Relaxed structures from a DFT study of the etch step (*O)2ZrF2 + HF(g) + H2O(g) → (*O)ZrF3···*OH + H2O(g) (HF adding across the Zr-O back bond, with H2O as the proton's relay; once the site has reacted with 1 HF; Zr in place of the reacting Si atom; the site also has a dative bond to *OH) on α-cristobalite SiO2(101) with 4.9 single silanols per nm²

They can include metastable forms, forms that only their symmetry keeps from distorting, and reference structures, such as a clean host or a free molecule. Many lattices were held, and may come from another functional. Learned potentials proposed many of the starting structures, and made any amorphous part.

A slab (3 F, 19 H, 64 O, 31 Si and 1 Zr atoms), relaxed in r2SCAN+rVV10 with the first 40 atoms held:
118
Lattice="12.8567 0 0 -2.0524 12.6918 0 0 0 25" pbc="T T F"
H 7.08 2.814 6
H 3.353 5.987 6
H -0.375 9.16 6
H 8.755 12.333 6
H 1.73 0.184 6.474
H 10.859 3.357 6.474
H 7.132 6.53 6.474
H 3.405 9.703 6.474
O 5.86 1.102 7.332
O 2.133 4.275 7.332
O 11.262 7.448 7.332
O 7.535 10.621 7.332
Si 6.589 2.542 7.355
Si 2.862 5.715 7.355
Si -0.866 8.888 7.355
Si 8.264 12.061 7.355
Si 2.254 0.295 7.843
O 9.267 0.518 7.774
Si 11.383 3.467 7.843
O 5.539 3.691 7.774
Si 7.656 6.64 7.843
O 1.812 6.864 7.774
Si 3.929 9.813 7.843
O 10.941 10.037 7.774
O 0 2.816 7.898
O 9.129 5.989 7.898
O 5.402 9.162 7.898
O 1.675 12.335 7.898
Si 5.232 0.017 8.345
O 2.383 1.84 8.29
Si 1.505 3.19 8.345
O 11.512 5.013 8.29
Si 10.634 6.363 8.345
O 7.785 8.186 8.29
Si 6.907 9.536 8.345
O 4.058 11.358 8.29
O 7.806 2.577 8.414
O 4.078 5.75 8.414
O 0.351 8.923 8.414
O 9.481 12.096 8.414
Si 9.103 1.716 8.843
Si 1.65 8.064 8.846
Si 10.78 11.236 8.849
O 10.409 2.666 8.865
Si 5.381 4.894 8.852
O 6.679 5.855 8.862
O 2.953 9.023 8.864
O -0.777 12.195 8.862
O 1.521 3.842 9.824
O 10.649 7.032 9.814
O 6.94 10.18 9.827
O 5.275 0.61 9.851
O 8.886 1.071 10.315
O 5.22 4.32 10.35
O 1.46 7.462 10.329
O 10.578 10.649 10.339
H 5.434 12.002 10.875
Si 4.515 0.482 11.285
Si 0.895 3.696 11.3
O 9.107 5.569 11.338
Si 9.995 6.911 11.282
Si 6.315 9.99 11.297
O 1.601 11.797 11.258
O 0.09 2.296 11.37
O 5.433 8.646 11.352
O 3.544 1.771 11.482
O -0.095 4.931 11.607
O 9.059 8.185 11.594
O 5.396 11.339 11.583
Si 9.445 1.489 11.791
O 9.677 3.088 11.847
Si 1.986 7.743 11.835
Si 5.731 4.56 11.872
Si -1.757 10.908 11.851
O 10.884 0.773 12.021
O 7.197 3.927 12.108
O 3.439 7.091 12.07
O 2.123 9.327 12.102
O -0.322 10.221 12.087
O -1.586 12.496 12.117
O 5.837 6.139 12.208
Si 12.422 1.118 12.33
Si 8.746 4.332 12.313
Si 1.217 10.648 12.336
O 2.065 3.725 12.417
O 11.177 6.876 12.384
Si 4.971 7.486 12.408
O 7.434 10.028 12.445
O 5.564 0.464 12.491
Si 3.386 2.828 12.709
Si -0.342 6.058 12.75
O 4.678 3.794 12.831
O 0.933 7.046 12.849
Si 8.801 9.23 12.814
O 8.416 1.025 12.91
O 10.031 10.275 12.881
Zr 4.965 12.504 13.656
O 12.489 1.564 13.916
O 9.011 4.66 13.88
O 5.237 8.004 13.917
O 1.432 11.179 13.855
O 3.057 2.082 14.116
H 9.873 5.015 14.134
H 4.93 8.906 14.123
F 4.399 10.626 14.059
O -0.682 5.378 14.189
O 8.654 8.511 14.248
H 0.514 1.607 14.31
H 2.229 10.85 14.287
H 3.737 1.512 14.493
H 7.78 8.175 14.479
H 0.036 4.996 14.7
H 11.043 1.213 14.85
F 6.713 12.002 14.907
H 9.664 1.929 15.021
H 9.471 0.139 15.075
F 6.307 0.74 15.18
O 10.173 1.159 15.316

A slab (3 F, 19 H, 64 O, 31 Si and 1 Zr atoms), relaxed in r2SCAN+rVV10 with the first 40 atoms held:
118
Lattice="12.8567 0 0 -2.0524 12.6918 0 0 0 25" pbc="T T F"
H 7.08 2.814 6
H 3.353 5.987 6
H -0.375 9.16 6
H 8.755 12.333 6
H 1.73 0.184 6.474
H 10.859 3.357 6.474
H 7.132 6.53 6.474
H 3.405 9.703 6.474
O 5.86 1.102 7.332
O 2.133 4.275 7.332
O 11.262 7.448 7.332
O 7.535 10.621 7.332
Si 6.589 2.542 7.355
Si 2.862 5.715 7.355
Si -0.866 8.888 7.355
Si 8.264 12.061 7.355
Si 2.254 0.295 7.843
O 9.267 0.518 7.774
Si 11.383 3.467 7.843
O 5.539 3.691 7.774
Si 7.656 6.64 7.843
O 1.812 6.864 7.774
Si 3.929 9.813 7.843
O 10.941 10.037 7.774
O 0 2.816 7.898
O 9.129 5.989 7.898
O 5.402 9.162 7.898
O 1.675 12.335 7.898
Si 5.232 0.017 8.345
O 2.383 1.84 8.29
Si 1.505 3.19 8.345
O 11.512 5.013 8.29
Si 10.634 6.363 8.345
O 7.785 8.186 8.29
Si 6.907 9.536 8.345
O 4.058 11.358 8.29
O 7.806 2.577 8.414
O 4.078 5.75 8.414
O 0.351 8.923 8.414
O 9.481 12.096 8.414
Si 1.648 8.064 8.847
Si 10.778 11.235 8.846
Si 9.1 1.716 8.852
O 10.41 2.662 8.869
Si 5.379 4.894 8.854
O 6.679 5.852 8.862
O 2.953 9.023 8.866
O -0.776 12.191 8.864
O 5.293 0.607 9.847
O 1.555 3.855 9.816
O 10.681 7.042 9.807
O 6.93 10.186 9.825
O 1.446 7.459 10.326
O 10.543 10.638 10.324
O 8.882 1.117 10.356
O 5.208 4.326 10.354
H 5.023 11.685 10.989
Si 4.589 0.428 11.305
O 0.205 2.22 11.311
Si 0.959 3.651 11.297
O 9.189 5.487 11.251
Si 10.049 6.851 11.277
O 5.543 8.523 11.309
Si 6.379 9.898 11.308
O 1.711 11.721 11.254
O 3.586 1.677 11.558
O -0.068 4.842 11.644
O 9.09 8.091 11.639
O 5.415 11.183 11.718
Si 9.536 1.474 11.793
Si 2.008 7.692 11.826
Si -1.72 10.848 11.815
Si 5.761 4.513 11.87
O -0.281 10.144 11.937
O 10.977 0.761 11.961
O 9.727 3.059 11.979
O 7.241 3.886 12.023
O 3.471 7.035 11.983
O 2.155 9.267 12.147
O -1.521 12.426 12.113
Si 12.522 1.075 12.302
Si 8.768 4.331 12.301
O 5.862 6.075 12.279
Si 1.228 10.586 12.311
O 5.718 0.396 12.433
O 2.134 3.684 12.406
O 11.228 6.81 12.377
Si 4.987 7.427 12.387
O 7.516 9.962 12.424
Si 3.435 2.777 12.744
O 4.748 3.713 12.842
Si -0.301 5.987 12.77
O 0.985 6.964 12.846
Si 8.869 9.167 12.835
O 10.11 10.2 12.876
O 8.62 0.911 13.039
O 8.919 4.81 13.835
O 1.281 11.142 13.831
Zr 4.934 12.275 13.765
H 9.274 0.942 13.895
O 12.604 1.553 13.87
O 5.162 8.007 13.886
H 4.733 8.851 14.103
F 3.96 10.586 14.141
O 3.084 2.086 14.172
H 9.797 5.009 14.184
O -0.65 5.341 14.219
H 0.632 1.571 14.262
O 8.732 8.506 14.296
H 2.09 10.895 14.302
H 7.873 8.152 14.548
H 3.766 1.555 14.598
H 0.041 4.886 14.706
F 6.5 11.492 14.687
H 11.068 1.052 14.784
O 10.132 0.891 15.016
F 6.29 0.642 15.199
H 7.975 12.643 15.238

A slab (3 F, 19 H, 64 O, 31 Si and 1 Zr atoms), relaxed in r2SCAN+rVV10 with the first 40 atoms held:
118
Lattice="12.8567 0 0 -2.0524 12.6918 0 0 0 25" pbc="T T F"
H 7.08 2.814 6
H 3.353 5.987 6
H -0.375 9.16 6
H 8.755 12.333 6
H 1.73 0.184 6.474
H 10.859 3.357 6.474
H 7.132 6.53 6.474
H 3.405 9.703 6.474
O 5.86 1.102 7.332
O 2.133 4.275 7.332
O 11.262 7.448 7.332
O 7.535 10.621 7.332
Si 6.589 2.542 7.355
Si 2.862 5.715 7.355
Si -0.866 8.888 7.355
Si 8.264 12.061 7.355
Si 2.254 0.295 7.843
O 9.267 0.518 7.774
Si 11.383 3.467 7.843
O 5.539 3.691 7.774
Si 7.656 6.64 7.843
O 1.812 6.864 7.774
Si 3.929 9.813 7.843
O 10.941 10.037 7.774
O 0 2.816 7.898
O 9.129 5.989 7.898
O 5.402 9.162 7.898
O 1.675 12.335 7.898
Si 5.232 0.017 8.345
O 2.383 1.84 8.29
Si 1.505 3.19 8.345
O 11.512 5.013 8.29
Si 10.634 6.363 8.345
O 7.785 8.186 8.29
Si 6.907 9.536 8.345
O 4.058 11.358 8.29
O 7.806 2.577 8.414
O 4.078 5.75 8.414
O 0.351 8.923 8.414
O 9.481 12.096 8.414
Si 1.65 8.063 8.846
Si 10.779 11.236 8.845
Si 9.101 1.716 8.851
O 10.409 2.665 8.865
Si 5.38 4.894 8.853
O 6.678 5.855 8.861
O 2.953 9.021 8.864
O -0.778 12.194 8.865
O 1.535 3.846 9.821
O 10.671 7.043 9.808
O 6.941 10.186 9.823
O 5.272 0.601 9.855
O 8.88 1.097 10.334
O 1.452 7.454 10.326
O 10.57 10.639 10.334
O 5.212 4.329 10.352
H 5.441 12.004 10.912
Si 4.53 0.474 11.3
Si 0.92 3.699 11.3
O 9.145 5.524 11.272
Si 10.02 6.874 11.271
O 5.433 8.628 11.325
Si 6.303 9.978 11.284
O 1.603 11.794 11.279
O 0.123 2.294 11.366
O 3.557 1.764 11.498
O -0.081 4.923 11.608
O 9.079 8.146 11.6
O 5.381 11.312 11.591
Si 9.454 1.471 11.823
Si 1.982 7.735 11.83
Si -1.75 10.908 11.833
O 9.679 3.068 11.94
Si 5.736 4.564 11.871
O 10.91 0.76 11.977
O 7.206 3.937 12.081
O 3.436 7.08 12.053
O 2.116 9.319 12.089
O -0.331 10.206 12.089
O -1.578 12.488 12.111
O 5.84 6.143 12.217
Si 12.436 1.122 12.315
Si 8.75 4.343 12.313
Si 1.213 10.636 12.347
O 2.087 3.73 12.417
O 11.187 6.854 12.385
Si 4.963 7.486 12.398
O 7.441 9.996 12.417
O 5.587 0.461 12.499
Si 3.404 2.827 12.719
O 4.695 3.794 12.837
Si -0.33 6.041 12.758
Si 8.799 9.199 12.789
O 8.466 0.924 12.938
O 0.938 7.038 12.852
O 10.007 10.3 12.88
Zr 4.967 12.469 13.692
O 8.96 4.818 13.844
O 12.482 1.516 13.912
O 5.215 8.034 13.898
O 1.397 11.142 13.874
F 4.226 10.623 14.016
O 3.068 2.093 14.13
H 4.863 8.921 14.101
H 9.856 4.972 14.166
O -0.667 5.359 14.194
H 0.508 1.611 14.296
O 8.686 8.567 14.265
H 2.249 10.897 14.265
H 9.395 11.392 14.281
H 3.747 1.524 14.513
H 7.849 8.158 14.514
H 11.34 0.218 14.671
H 0.045 4.956 14.696
F 6.632 11.642 14.798
H 7.755 11.875 14.814
O 8.941 12.017 14.886
F 6.319 0.675 15.233

A slab (3 F, 19 H, 64 O, 31 Si and 1 Zr atoms), relaxed in r2SCAN+rVV10 with the first 40 atoms held:
118
Lattice="12.8567 0 0 -2.0524 12.6918 0 0 0 25" pbc="T T F"
H 7.08 2.814 6
H 3.353 5.987 6
H -0.375 9.16 6
H 8.755 12.333 6
H 1.73 0.184 6.474
H 10.859 3.357 6.474
H 7.132 6.53 6.474
H 3.405 9.703 6.474
O 5.86 1.102 7.332
O 2.133 4.275 7.332
O 11.262 7.448 7.332
O 7.535 10.621 7.332
Si 6.589 2.542 7.355
Si 2.862 5.715 7.355
Si -0.866 8.888 7.355
Si 8.264 12.061 7.355
Si 2.254 0.295 7.843
O 9.267 0.518 7.774
Si 11.383 3.467 7.843
O 5.539 3.691 7.774
Si 7.656 6.64 7.843
O 1.812 6.864 7.774
Si 3.929 9.813 7.843
O 10.941 10.037 7.774
O 0 2.816 7.898
O 9.129 5.989 7.898
O 5.402 9.162 7.898
O 1.675 12.335 7.898
Si 5.232 0.017 8.345
O 2.383 1.84 8.29
Si 1.505 3.19 8.345
O 11.512 5.013 8.29
Si 10.634 6.363 8.345
O 7.785 8.186 8.29
Si 6.907 9.536 8.345
O 4.058 11.358 8.29
O 7.806 2.577 8.414
O 4.078 5.75 8.414
O 0.351 8.923 8.414
O 9.481 12.096 8.414
Si 1.648 8.062 8.849
Si 10.779 11.238 8.844
Si 9.109 1.716 8.861
O 10.407 2.674 8.864
Si 5.378 4.895 8.853
O 6.679 5.853 8.861
O 2.953 9.02 8.865
O -0.775 12.191 8.865
O 1.549 3.881 9.799
O 10.653 7.034 9.814
O 6.916 10.181 9.825
O 5.266 0.594 9.857
O 1.432 7.453 10.325
O 10.544 10.659 10.335
O 8.963 1.097 10.36
O 5.198 4.329 10.351
H 5.322 11.934 10.91
O 0.083 2.253 11.189
Si 0.873 3.671 11.24
Si 4.498 0.45 11.287
O 9.11 5.505 11.263
Si 9.99 6.855 11.271
O 5.422 8.58 11.315
Si 6.269 9.945 11.279
O 1.606 11.749 11.263
O 3.498 1.721 11.474
O -0.151 4.871 11.564
O 9.043 8.123 11.604
O 5.307 11.25 11.596
Si 1.929 7.702 11.847
Si 11.074 10.918 11.838
Si 9.446 1.47 11.883
Si 5.685 4.547 11.884
O 9.617 3.067 12.014
O 7.157 3.93 12.109
O 3.392 7.065 12.063
O 2.052 9.281 12.144
O -0.367 10.206 12.072
O -1.609 12.493 12.141
O 10.929 0.84 12.217
Si 12.512 1.197 12.331
Si 8.696 4.359 12.339
O 5.784 6.117 12.262
O 2.015 3.681 12.383
O 11.153 6.83 12.389
Si 4.917 7.47 12.409
O 7.413 9.99 12.406
Si 1.174 10.622 12.351
O 5.55 0.469 12.488
Si 3.338 2.792 12.688
Si -0.385 5.967 12.74
O 4.63 3.753 12.817
O 0.886 6.961 12.838
Si 8.771 9.189 12.782
O 9.977 10.286 12.868
O 8.46 0.821 12.951
Zr 4.887 12.425 13.696
H 10.689 0.011 13.844
O -0.053 1.805 13.808
O 8.899 4.88 13.853
O 5.162 8.052 13.896
O 1.325 11.175 13.865
F 4.045 10.623 14.006
H 0.866 1.763 14.12
O 2.976 2.056 14.095
O -0.734 5.23 14.145
H 4.772 8.921 14.102
H 9.799 5.035 14.17
O 8.652 8.584 14.269
H 2.164 10.924 14.279
H 9.241 11.353 14.316
H -0.265 4.421 14.371
H 3.627 1.462 14.486
H 7.82 8.166 14.521
O 8.657 12.082 14.608
H 7.555 11.716 14.735
F 6.426 11.434 14.808
F 6.279 0.673 15.225

A slab (3 F, 19 H, 64 O, 31 Si and 1 Zr atoms), relaxed in r2SCAN+rVV10 with the first 40 atoms held:
118
Lattice="12.8567 0 0 -2.0524 12.6918 0 0 0 25" pbc="T T F"
H 7.08 2.814 6
H 3.353 5.987 6
H -0.375 9.16 6
H 8.755 12.333 6
H 1.73 0.184 6.474
H 10.859 3.357 6.474
H 7.132 6.53 6.474
H 3.405 9.703 6.474
O 5.86 1.102 7.332
O 2.133 4.275 7.332
O 11.262 7.448 7.332
O 7.535 10.621 7.332
Si 6.589 2.542 7.355
Si 2.862 5.715 7.355
Si -0.866 8.888 7.355
Si 8.264 12.061 7.355
Si 2.254 0.295 7.843
O 9.267 0.518 7.774
Si 11.383 3.467 7.843
O 5.539 3.691 7.774
Si 7.656 6.64 7.843
O 1.812 6.864 7.774
Si 3.929 9.813 7.843
O 10.941 10.037 7.774
O 0 2.816 7.898
O 9.129 5.989 7.898
O 5.402 9.162 7.898
O 1.675 12.335 7.898
Si 5.232 0.017 8.345
O 2.383 1.84 8.29
Si 1.505 3.19 8.345
O 11.512 5.013 8.29
Si 10.634 6.363 8.345
O 7.785 8.186 8.29
Si 6.907 9.536 8.345
O 4.058 11.358 8.29
O 7.806 2.577 8.414
O 4.078 5.75 8.414
O 0.351 8.923 8.414
O 9.481 12.096 8.414
Si 9.095 1.716 8.848
Si 5.38 4.894 8.849
Si 1.65 8.063 8.847
O 10.408 2.66 8.866
O 6.679 5.855 8.86
O 2.953 9.021 8.864
Si 10.779 11.238 8.853
O -0.776 12.194 8.866
O 1.557 3.826 9.827
O 10.692 7.034 9.815
O 6.953 10.188 9.82
O 5.273 0.597 9.855
O 8.81 1.107 10.321
O 5.206 4.326 10.344
O 1.46 7.447 10.326
O 10.576 10.678 10.361
H 5.4 11.96 10.919
Si 4.558 0.466 11.314
Si 0.968 3.664 11.314
O 9.202 5.461 11.251
Si 10.053 6.826 11.279
O 5.455 8.601 11.297
Si 6.321 9.954 11.278
O 1.625 11.79 11.301
O 0.164 2.265 11.395
O 3.594 1.756 11.533
O -0.055 4.881 11.601
O 9.099 8.081 11.629
O 5.389 11.273 11.605
O 10.919 0.698 11.765
Si 9.46 1.417 11.787
Si 2.001 7.727 11.827
Si 5.76 4.554 11.851
Si -1.756 10.904 11.875
O 9.702 3.011 11.976
O 7.227 3.903 12.021
O 3.456 7.073 12.05
O 2.12 9.31 12.089
O -0.324 10.218 12.096
O 5.876 6.132 12.2
Si 12.379 1.112 12.301
Si 8.766 4.296 12.293
O -1.629 12.468 12.264
O 2.13 3.713 12.431
O 11.211 6.778 12.408
Si 4.99 7.468 12.381
O 7.46 9.955 12.409
Si 1.224 10.631 12.362
O 5.645 0.438 12.486
Si 3.452 2.821 12.757
O 4.736 3.804 12.84
Si -0.279 5.991 12.754
Si 8.804 9.147 12.804
O 8.542 0.84 12.946
O 0.96 7.021 12.853
O 10.019 10.233 12.903
Zr 5 12.432 13.699
O 8.917 4.793 13.826
O 12.247 1.545 13.881
O 5.251 8.026 13.876
O 1.413 11.107 13.895
F 4.226 10.601 14.039
H 12.269 2.477 14.125
H 4.882 8.905 14.086
O 3.189 2.119 14.185
H 9.781 5.059 14.156
O -0.507 5.219 14.176
O 8.654 8.513 14.277
H 2.275 10.879 14.272
H 9.414 11.374 14.291
H 7.788 8.159 14.513
H 3.903 1.609 14.584
H 11.307 0.214 14.655
F 6.637 11.578 14.81
H 7.774 11.83 14.814
H 0.099 5.425 14.892
O 8.938 11.999 14.877
F 6.358 0.682 15.217

A slab (3 F, 19 H, 64 O, 31 Si and 1 Zr atoms), relaxed in r2SCAN+rVV10 with the first 40 atoms held:
118
Lattice="12.8567 0 0 -2.0524 12.6918 0 0 0 25" pbc="T T F"
H 7.08 2.814 6
H 3.353 5.987 6
H -0.375 9.16 6
H 8.755 12.333 6
H 1.73 0.184 6.474
H 10.859 3.357 6.474
H 7.132 6.53 6.474
H 3.405 9.703 6.474
O 5.86 1.102 7.332
O 2.133 4.275 7.332
O 11.262 7.448 7.332
O 7.535 10.621 7.332
Si 6.589 2.542 7.355
Si 2.862 5.715 7.355
Si -0.866 8.888 7.355
Si 8.264 12.061 7.355
Si 2.254 0.295 7.843
O 9.267 0.518 7.774
Si 11.383 3.467 7.843
O 5.539 3.691 7.774
Si 7.656 6.64 7.843
O 1.812 6.864 7.774
Si 3.929 9.813 7.843
O 10.941 10.037 7.774
O 0 2.816 7.898
O 9.129 5.989 7.898
O 5.402 9.162 7.898
O 1.675 12.335 7.898
Si 5.232 0.017 8.345
O 2.383 1.84 8.29
Si 1.505 3.19 8.345
O 11.512 5.013 8.29
Si 10.634 6.363 8.345
O 7.785 8.186 8.29
Si 6.907 9.536 8.345
O 4.058 11.358 8.29
O 7.806 2.577 8.414
O 4.078 5.75 8.414
O 0.351 8.923 8.414
O 9.481 12.096 8.414
Si 9.101 1.714 8.837
O 10.406 2.665 8.862
Si 5.383 4.894 8.851
O 6.68 5.855 8.861
Si 1.652 8.066 8.85
O 2.954 9.024 8.864
Si 10.779 11.238 8.852
O -0.776 12.194 8.863
O 5.272 0.628 9.838
O 1.528 3.831 9.832
O 10.641 7.004 9.825
O 6.929 10.194 9.822
O 8.871 1.041 10.291
O 5.24 4.316 10.348
O 1.478 7.486 10.347
O 10.57 10.672 10.35
H 5.361 12.023 10.906
Si 4.528 0.503 11.278
O 0.072 2.279 11.348
Si 0.897 3.67 11.307
Si 10.011 6.921 11.304
Si 6.308 10.032 11.3
O 1.613 11.814 11.255
O 5.447 8.671 11.362
O 3.549 1.784 11.48
O 9.122 5.586 11.452
O -0.084 4.918 11.613
O 9.074 8.199 11.578
O 5.371 11.352 11.607
Si 9.423 1.459 11.764
O 9.657 3.063 11.781
Si 5.733 4.572 11.872
Si 1.999 7.76 11.859
Si -1.763 10.914 11.864
O 10.866 0.753 11.994
O 7.194 3.935 12.147
O 3.459 7.13 12.106
O -0.323 10.223 12.068
O 5.85 6.155 12.184
O 2.103 9.342 12.165
O -1.603 12.498 12.17
Si 12.392 1.121 12.332
Si 8.756 4.287 12.327
Si 1.208 10.681 12.331
O 11.214 6.905 12.383
Si 5.002 7.509 12.416
O 7.456 10.067 12.425
O 5.599 0.487 12.451
O 2.044 3.674 12.45
Si 3.401 2.819 12.729
Si -0.325 6.052 12.748
O 4.664 3.83 12.824
Si 8.796 9.235 12.8
O 8.387 1.025 12.881
O 0.958 7.027 12.862
O 10.046 10.253 12.9
Zr 4.924 12.6 13.742
O 1.443 11.334 13.8
O 12.417 1.634 13.898
O 9.097 4.464 13.924
O 5.318 8.006 13.923
O 3.164 2.065 14.142
H 9.887 4.979 14.148
H 5.091 8.931 14.138
O -0.691 5.371 14.184
O 8.606 8.479 14.213
F 4.832 10.679 14.183
H 0.422 1.634 14.334
H 7.71 8.191 14.427
H 3.91 1.568 14.513
H -0.001 4.886 14.643
H 1.431 10.76 14.569
H 10.835 1.823 14.783
H 9.569 2.776 14.782
F 5.893 0.785 15.092
H 9.216 1.009 15.224
O 9.967 1.99 15.215
F 8.522 0.129 15.289

A slab (3 F, 17 H, 63 O, 31 Si and 1 Zr atoms), relaxed in r2SCAN+rVV10 with the first 40 atoms held:
115
Lattice="12.8567 0 0 -2.0524 12.6918 0 0 0 25" pbc="T T F"
H 7.08 2.814 6
H 3.353 5.987 6
H -0.375 9.16 6
H 8.755 12.333 6
H 1.73 0.184 6.474
H 10.859 3.357 6.474
H 7.132 6.53 6.474
H 3.405 9.703 6.474
O 5.86 1.102 7.332
O 2.133 4.275 7.332
O 11.262 7.448 7.332
O 7.535 10.621 7.332
Si 6.589 2.542 7.355
Si 2.862 5.715 7.355
Si -0.866 8.888 7.355
Si 8.264 12.061 7.355
Si 2.254 0.295 7.843
O 9.267 0.518 7.774
Si 11.383 3.467 7.843
O 5.539 3.691 7.774
Si 7.656 6.64 7.843
O 1.812 6.864 7.774
Si 3.929 9.813 7.843
O 10.941 10.037 7.774
O 0 2.816 7.898
O 9.129 5.989 7.898
O 5.402 9.162 7.898
O 1.675 12.335 7.898
Si 5.232 0.017 8.345
O 2.383 1.84 8.29
Si 1.505 3.19 8.345
O 11.512 5.013 8.29
Si 10.634 6.363 8.345
O 7.785 8.186 8.29
Si 6.907 9.536 8.345
O 4.058 11.358 8.29
O 7.806 2.577 8.414
O 4.078 5.75 8.414
O 0.351 8.923 8.414
O 9.481 12.096 8.414
Si 5.377 4.896 8.849
Si 9.106 1.715 8.857
O 10.407 2.669 8.865
O 6.678 5.853 8.863
Si 1.645 8.061 8.852
O 2.951 9.021 8.865
Si 10.781 11.238 8.853
O -0.768 12.19 8.864
O 5.257 0.626 9.847
O 1.565 3.869 9.803
O 10.654 7.021 9.816
O 6.93 10.156 9.84
O 8.905 1.098 10.348
O 5.191 4.319 10.344
O 1.42 7.465 10.332
O 10.577 10.686 10.352
H 5.59 11.993 11.035
O 0.151 2.182 11.181
Si 0.886 3.62 11.239
Si 4.58 0.466 11.303
O 9.094 5.496 11.259
Si 9.991 6.841 11.276
Si 6.337 9.912 11.316
O 5.433 8.584 11.364
O 1.911 11.693 11.462
O 3.529 1.66 11.566
O -0.166 4.794 11.559
O 9.056 8.108 11.613
O 5.421 11.264 11.655
Si 9.478 1.464 11.85
Si 5.7 4.536 11.868
Si 1.934 7.635 11.858
Si -1.731 10.914 11.863
O 10.937 0.799 12.04
O 9.648 3.064 11.984
O 3.41 6.995 11.999
O -0.261 10.273 12.004
O 7.16 3.866 12.07
O 2.079 9.192 12.249
O -1.579 12.482 12.22
Si 12.48 1.155 12.325
Si 8.701 4.332 12.318
O 5.811 6.096 12.257
O 5.787 0.661 12.426
H 6.239 1.522 12.399
O 2.039 3.664 12.377
O 11.166 6.778 12.382
Si 4.912 7.435 12.408
O 7.468 9.946 12.451
Si 1.259 10.567 12.452
Si 3.343 2.788 12.737
Si -0.391 5.888 12.739
O 4.671 3.709 12.811
O 0.902 6.86 12.83
Si 8.849 9.166 12.831
O 8.446 0.876 12.914
O 10.09 10.197 12.867
O -0.179 1.862 13.78
O 8.852 4.83 13.844
O 5.085 7.966 13.921
F 4.095 10.58 13.923
Zr 5.279 12.197 13.853
O 1.312 11.089 13.981
O -0.736 5.139 14.137
H 4.699 8.836 14.12
H 0.681 1.73 14.204
O 3.007 2.1 14.166
H 9.734 5.03 14.183
H -0.421 4.235 14.256
O 8.746 8.471 14.276
H 2.154 10.916 14.422
H 3.685 1.593 14.626
H 7.9 8.108 14.556
F 6.635 11.419 14.93
F 6.335 0.552 15.11

A slab (3 F, 17 H, 63 O, 31 Si and 1 Zr atoms), relaxed in r2SCAN+rVV10 with the first 40 atoms held:
115
Lattice="12.8567 0 0 -2.0524 12.6918 0 0 0 25" pbc="T T F"
H 7.08 2.814 6
H 3.353 5.987 6
H -0.375 9.16 6
H 8.755 12.333 6
H 1.73 0.184 6.474
H 10.859 3.357 6.474
H 7.132 6.53 6.474
H 3.405 9.703 6.474
O 5.86 1.102 7.332
O 2.133 4.275 7.332
O 11.262 7.448 7.332
O 7.535 10.621 7.332
Si 6.589 2.542 7.355
Si 2.862 5.715 7.355
Si -0.866 8.888 7.355
Si 8.264 12.061 7.355
Si 2.254 0.295 7.843
O 9.267 0.518 7.774
Si 11.383 3.467 7.843
O 5.539 3.691 7.774
Si 7.656 6.64 7.843
O 1.812 6.864 7.774
Si 3.929 9.813 7.843
O 10.941 10.037 7.774
O 0 2.816 7.898
O 9.129 5.989 7.898
O 5.402 9.162 7.898
O 1.675 12.335 7.898
Si 5.232 0.017 8.345
O 2.383 1.84 8.29
Si 1.505 3.19 8.345
O 11.512 5.013 8.29
Si 10.634 6.363 8.345
O 7.785 8.186 8.29
Si 6.907 9.536 8.345
O 4.058 11.358 8.29
O 7.806 2.577 8.414
O 4.078 5.75 8.414
O 0.351 8.923 8.414
O 9.481 12.096 8.414
Si 9.103 1.718 8.845
Si 10.777 11.236 8.846
O 10.409 2.666 8.871
Si 5.378 4.891 8.85
O 6.676 5.853 8.862
Si 1.651 8.063 8.857
O 2.953 9.026 8.864
O -0.772 12.187 8.865
O 5.274 0.615 9.837
O 1.576 3.883 9.801
O 10.667 7.05 9.803
O 6.902 10.176 9.836
O 5.218 4.268 10.328
O 10.521 10.661 10.327
O 8.916 1.101 10.353
O 1.481 7.483 10.352
H 5.355 11.948 10.946
O 0.255 2.191 11.222
Si 4.651 0.501 11.329
Si 0.965 3.643 11.271
O 9.189 5.483 11.252
Si 10.032 6.862 11.272
Si 6.358 9.968 11.34
O 5.494 8.62 11.44
O 1.908 11.736 11.491
O 3.573 1.69 11.554
O -0.097 4.807 11.614
O 9.053 8.092 11.627
O 5.407 11.304 11.669
Si 9.613 1.473 11.768
Si 5.763 4.499 11.839
O -0.241 10.168 11.816
Si -1.696 10.854 11.803
Si 2.009 7.686 11.876
O 11.046 0.786 11.957
O 9.724 3.052 12.003
O 7.243 3.875 12.038
O 5.883 6.079 12.143
O 3.479 7.047 12.06
O -1.491 12.421 12.142
Si 12.598 1.103 12.301
Si 8.766 4.335 12.307
O 2.136 9.25 12.254
O 5.864 0.705 12.362
O 2.123 3.694 12.399
O 11.226 6.827 12.356
Si 5.014 7.407 12.428
O 7.542 10.048 12.42
Si 1.213 10.577 12.398
Si 3.426 2.794 12.742
Si -0.332 5.951 12.745
O 4.738 3.738 12.829
O 0.967 6.908 12.842
Si 8.871 9.187 12.816
O 10.156 10.165 12.862
O 8.66 0.822 12.966
Zr 4.778 12.333 13.721
O -0.123 1.703 13.804
O 8.938 4.812 13.839
H 8.97 1.058 13.859
O 1.007 11.037 13.924
O 5.303 7.796 13.967
F 4.826 10.414 14.075
H 0.745 1.612 14.222
O 3.098 2.08 14.163
H 9.825 5.03 14.158
O -0.732 5.266 14.165
H 5.046 8.694 14.235
O 8.701 8.524 14.272
H 1.728 11.483 14.398
H 3.746 1.464 14.532
H -0.222 4.51 14.47
H 7.882 8.051 14.459
F 3.103 12.484 14.763
F 7.797 0.411 15.218
